Relaxed surfaces of NiBi (P63/mmc)

Miller indices refer to the conventional cell with roughly a = 4.1 Å, c = 5.3 Å. A slab's termination, or an adsorbate's site, needn't be the most stable one. Unless it was free, the lattice is the bulk crystal's, which may come from another functional.

A (11-23) slab (16 Bi and 16 Ni atoms), relaxed in r2SCAN with the first 12 atoms held:
32
Lattice="7.1296 0 0 3.5648 8.0997 0 0 0 24.7836" pbc="T T F"
Bi 1.188 0.976 10.56
Ni 3.565 6.658 10.893
Bi 2.377 4.241 11.226
Ni 3.565 1.824 11.559
Bi 8.318 7.507 11.892
Ni 7.13 5.089 12.225
Bi 5.941 2.672 12.558
Ni 7.13 0.255 12.891
Bi 4.753 5.938 13.224
Ni 3.565 3.52 13.557
Bi 2.377 1.103 13.89
Ni 7.13 6.786 14.223
Bi 2.285 0.435 7.32
Bi 8.351 4.004 7.872
Ni 7.311 6.468 7.927
Ni 7.271 1.633 8.357
Bi 9.709 7.308 8.423
Bi 4.746 2.497 9.009
Ni 3.493 4.86 9.029
Ni 3.578 0.178 9.625
Bi 5.885 5.72 9.844
Ni 7.127 3.391 10.263
Bi 8.38 4.424 14.592
Ni 7.043 1.793 14.838
Ni 4.636 7.601 15.441
Ni 3.667 5.264 15.471
Bi 9.263 7.602 15.596
Bi 4.51 2.82 16.047
Ni 3.333 0.436 16.174
Ni 6.912 3.628 16.463
Bi 6.055 6.041 16.861
Bi 1.19 1.584 17.207
